Relaxed structures: P63/mmc NbSe2(0001) on Cmcm NbB(001)

8 cells of NbSe2(0001) on 6 of NbB(001), with [14-50] along [510]; the film is strained by +2.6% and +0.9% in the plane and −1.1% along its normal. The learned potential PET-MAD placed the film on the substrate, for up to three pairs of terminations. DFT then relaxed up to 6 Å on each side of the interface, with the rest of the substrate held and the rest of the film rigid, and the same atoms of each slab alone.

The interface (48 B, 64 Nb and 32 Se atoms), relaxed in r2SCAN+rVV10:
144
Lattice="8.2306 4.3624 0 -3.2922 8.7249 0 0 0 35.84" pbc="T T F"
Nb 0 1.194 6.525
Nb -1.646 5.556 6.525
Nb 1.647 5.556 6.525
Nb 4.939 5.556 6.525
Nb 0.001 9.918 6.525
Nb 3.293 9.918 6.525
B 0.001 3.954 6.606
B 3.293 3.954 6.606
B 6.585 3.954 6.606
B -1.645 8.316 6.606
B 1.647 8.316 6.606
B 4.939 8.316 6.606
Nb 1.647 3.082 8.031
Nb 4.939 3.082 8.031
Nb 0 7.444 8.031
Nb 3.293 7.444 8.031
Nb 6.585 7.444 8.031
Nb 4.939 11.807 8.031
B -0.001 4.902 8.103
B 3.292 4.902 8.103
B 6.584 4.902 8.103
B -1.647 9.265 8.103
B 1.645 9.265 8.103
B 4.938 9.265 8.103
Nb 0 1.273 9.653
B -0.001 3.857 9.671
B 3.292 3.857 9.671
B 6.584 3.857 9.671
Nb -1.646 5.636 9.653
Nb 1.646 5.636 9.653
Nb 4.938 5.636 9.653
B -1.647 8.219 9.671
B 1.645 8.219 9.671
B 4.938 8.219 9.671
Nb 0 9.998 9.653
Nb 3.292 9.998 9.653
Nb 1.646 3.094 11.245
Nb 4.938 3.094 11.245
B 0 4.875 11.245
B 3.292 4.875 11.245
B 6.584 4.875 11.245
Nb 0 7.457 11.245
Nb 3.292 7.457 11.245
Nb 6.585 7.457 11.245
B -1.646 9.238 11.245
B 1.646 9.238 11.245
B 4.938 9.238 11.245
Nb 4.938 11.819 11.245
Nb -0.003 1.263 12.835
B -0.004 3.852 12.82
B 3.287 3.856 12.815
B 6.58 3.856 12.813
Nb -1.649 5.625 12.83
Nb 1.645 5.627 12.829
Nb 4.937 5.628 12.831
B -1.649 8.218 12.818
B 1.641 8.215 12.823
B 4.934 8.212 12.824
Nb -0.006 9.987 12.835
Nb 3.286 9.988 12.832
Nb 1.651 3.102 14.429
Nb 4.942 3.101 14.415
B 0.006 4.868 14.379
B 3.304 4.873 14.379
B 6.595 4.872 14.386
Nb 0.001 7.465 14.42
Nb 3.29 7.467 14.427
Nb 6.588 7.465 14.429
B -1.647 9.234 14.4
B 1.635 9.231 14.399
B 4.932 9.227 14.389
Nb 4.942 11.825 14.41
B 3.296 3.82 15.944
B 6.591 3.804 15.932
B -0.003 3.808 15.969
Nb -1.652 5.626 15.988
Nb 1.652 5.646 15.992
Nb 4.964 5.656 16.017
B -1.652 8.145 15.961
B 1.623 8.141 15.995
B 4.921 8.151 15.987
Nb 3.273 9.986 16.024
Nb 0.024 1.286 16.052
Nb -0.005 9.998 16.051
B 3.312 4.885 17.342
B 6.59 4.812 17.363
B 0.002 4.875 17.355
B -1.678 9.13 17.419
B 1.595 9.163 17.424
B 4.905 9.199 17.388
Nb 4.925 3.214 17.578
Nb 4.914 11.853 17.58
Nb 1.673 3.301 17.697
Nb -0.042 7.49 17.701
Nb 3.262 7.552 17.766
Nb 6.59 7.645 17.767
Se -1.989 5.648 19.734
Se 1.535 6.186 19.724
Se 0.216 2.691 19.812
Se 5.006 6.625 19.763
Se 3.69 3.203 19.868
Se -0.696 8.832 19.948
Se 2.78 9.372 19.884
Se 3.995 12.572 19.933
Nb 1.782 4.123 21.409
Nb 6.557 7.97 21.419
Nb 5.299 4.617 21.456
Nb -0.372 6.809 21.495
Nb 3.099 7.388 21.483
Nb 0.613 0.769 21.563
Nb 0.861 10.017 21.602
Nb 4.352 10.583 21.555
Se 0.229 2.847 23.064
Se 3.695 3.388 23.081
Se 7.204 3.901 23.134
Se -1.957 5.527 23.116
Se 1.527 6.075 23.084
Se 5.024 6.635 23.061
Se -0.766 8.778 23.184
Se 2.776 9.319 23.191
Se 2.17 2.086 26.113
Se -0.094 4.813 26.113
Se 3.404 5.358 26.113
Se 6.902 5.904 26.113
Se -2.357 7.539 26.113
Se 1.141 8.085 26.113
Se 4.639 8.63 26.113
Se 2.376 11.357 26.113
Nb 0.585 0.816 27.738
Nb 1.82 4.088 27.738
Nb 5.318 4.633 27.738
Nb -0.444 6.814 27.738
Nb 3.054 7.36 27.738
Nb 6.552 7.905 27.738
Nb 0.791 10.086 27.738
Nb 4.289 10.632 27.738
Se 2.168 2.086 29.384
Se -0.096 4.812 29.384
Se 3.402 5.357 29.384
Se 6.9 5.903 29.384
Se -2.359 7.539 29.384
Se 1.139 8.084 29.384
Se 4.637 8.629 29.384
Se 2.373 11.356 29.384

The strained slab of P63/mmc NbSe2(0001) alone (16 Nb and 32 Se atoms), relaxed in r2SCAN+rVV10:
48
Lattice="8.2306 4.3624 0 -3.2922 8.7249 0 0 0 23.04" pbc="T T F"
Se 0.286 2.807 6.737
Se 3.784 3.352 6.737
Se 7.282 3.898 6.737
Se -1.978 5.534 6.737
Se 1.52 6.079 6.737
Se 5.018 6.624 6.737
Se -0.743 8.805 6.737
Se 2.755 9.351 6.737
Nb 0.637 0.805 8.397
Nb 1.871 4.077 8.397
Nb 5.369 4.622 8.397
Nb -0.392 6.803 8.397
Nb 3.106 7.349 8.397
Nb 6.604 7.894 8.397
Nb 0.842 10.075 8.397
Nb 4.34 10.62 8.397
Se 0.282 2.808 10.033
Se 3.78 3.353 10.033
Se 7.278 3.899 10.033
Se -1.981 5.534 10.033
Se 1.517 6.08 10.033
Se 5.015 6.625 10.033
Se -0.747 8.806 10.033
Se 2.751 9.352 10.033
Se 2.212 2.078 12.979
Se -0.052 4.804 12.979
Se 3.447 5.35 12.979
Se 6.944 5.895 12.979
Se -2.315 7.531 12.979
Se 1.183 8.076 12.979
Se 4.681 8.621 12.979
Se 2.418 11.348 12.979
Nb 0.627 0.807 14.604
Nb 1.862 4.079 14.604
Nb 5.36 4.625 14.604
Nb -0.402 6.806 14.604
Nb 3.097 7.351 14.604
Nb 6.594 7.896 14.604
Nb 0.833 10.078 14.604
Nb 4.331 10.623 14.604
Se 2.21 2.077 16.25
Se -0.054 4.804 16.25
Se 3.444 5.349 16.25
Se 6.942 5.894 16.25
Se -2.317 7.53 16.25
Se 1.181 8.075 16.25
Se 4.679 8.621 16.25
Se 2.416 11.347 16.25
